Relaxed surfaces of Pd3Hg (I4/mmm)

Miller indices refer to the conventional cell with roughly a = 4.0 Å, c = 8.0 Å. A slab's termination, or an adsorbate's site, needn't be the most stable one. Unless it was free, the lattice is the bulk crystal's, which may come from another functional.

A (112) slab (4 Hg and 12 Pd atoms), relaxed in RPBE:
16
Lattice="4.997 0 0 0 5.7951 0 0 0 21.3621" pbc="T T F"
Hg 1.694 0 6.969
Pd 4.182 1.462 7.182
Pd 1.699 2.898 7.198
Pd 4.182 4.333 7.182
Pd 0.022 0 9.48
Pd 2.492 1.441 9.505
Hg 4.994 2.898 9.518
Pd 2.492 4.354 9.505
Hg 3.32 0 11.844
Pd 0.825 1.457 11.858
Pd 3.295 2.898 11.882
Pd 0.825 4.338 11.858
Pd 1.618 0 14.164
Pd 4.132 1.435 14.18
Pd 4.132 4.36 14.18
Hg 1.623 2.898 14.393

A (112) slab with O added as an adsorbate (4 Hg, 1 O and 12 Pd atoms), relaxed in RPBE with the first 8 atoms held:
17
Lattice="4.997 0 0 0 5.7951 0 0 0 21.3621" pbc="T T F"
Hg 1.694 0 5.719
Pd 4.182 1.462 5.932
Pd 1.699 2.898 5.948
Pd 4.182 4.333 5.932
Pd 0.022 0 8.23
Pd 2.492 1.441 8.255
Hg 4.994 2.898 8.268
Pd 2.492 4.354 8.255
Hg 3.299 0 10.592
Pd 0.824 1.447 10.594
Pd 0.824 4.347 10.594
Pd 3.313 2.897 10.656
Pd 4.104 1.472 12.947
Pd 4.104 4.323 12.947
Pd 1.594 0 13.035
Hg 1.635 2.897 13.026
O 4.841 0 14.125

A (112) slab with O added as an adsorbate (4 Hg, 1 O and 12 Pd atoms), relaxed in RPBE with the first 8 atoms held:
17
Lattice="4.997 0 0 0 5.7951 0 0 0 21.3621" pbc="T T F"
Hg 1.694 0 5.719
Pd 4.182 1.462 5.932
Pd 1.699 2.898 5.948
Pd 4.182 4.333 5.932
Pd 0.022 0 8.23
Pd 2.492 1.441 8.255
Hg 4.994 2.898 8.268
Pd 2.492 4.354 8.255
Hg 3.299 0 10.576
Pd 0.802 1.445 10.624
Pd 3.317 2.897 10.633
Pd 0.802 4.35 10.624
Pd 1.611 0 13.042
Pd 4.09 1.478 12.992
Hg 1.551 2.897 13.023
Pd 4.09 4.317 12.991
O 3.357 0 14.163

A (112) slab with OH added as an adsorbate (1 H, 4 Hg, 1 O and 12 Pd atoms), relaxed in RPBE with the first 8 atoms held:
18
Lattice="4.997 0 0 0 5.7951 0 0 0 21.3621" pbc="T T F"
Hg 1.694 0 5.719
Pd 4.182 1.462 5.932
Pd 1.699 2.898 5.948
Pd 4.182 4.333 5.932
Pd 0.022 0 8.23
Pd 2.492 1.441 8.255
Hg 4.994 2.898 8.268
Pd 2.492 4.354 8.255
Hg 3.3 0 10.598
Pd 0.791 1.466 10.577
Pd 0.791 4.329 10.577
Pd 3.307 2.898 10.714
Pd 1.499 0.001 12.846
Pd 3.955 1.457 13.017
Pd 3.955 4.339 13.017
Hg 1.453 2.898 13.074
O 4.154 0.001 14.616
H 3.319 0.001 15.12

A (112) slab with OH added as an adsorbate (1 H, 4 Hg, 1 O and 12 Pd atoms), relaxed in RPBE with the first 8 atoms held:
18
Lattice="4.997 0 0 0 5.7951 0 0 0 21.3621" pbc="T T F"
Hg 1.694 0 5.719
Pd 4.182 1.462 5.932
Pd 1.699 2.898 5.948
Pd 4.182 4.333 5.932
Pd 0.022 0 8.23
Pd 2.492 1.441 8.255
Hg 4.994 2.898 8.268
Pd 2.492 4.354 8.255
Hg 3.307 0.006 10.588
Pd 0.791 1.459 10.636
Pd 3.311 2.882 10.601
Pd 0.838 4.368 10.61
Pd 4.138 4.268 12.871
Pd 4.158 1.35 12.981
Hg 1.597 2.877 13.026
Pd 1.669 5.694 12.999
O 2.889 0.7 14.647
H 3.333 5.769 15.122
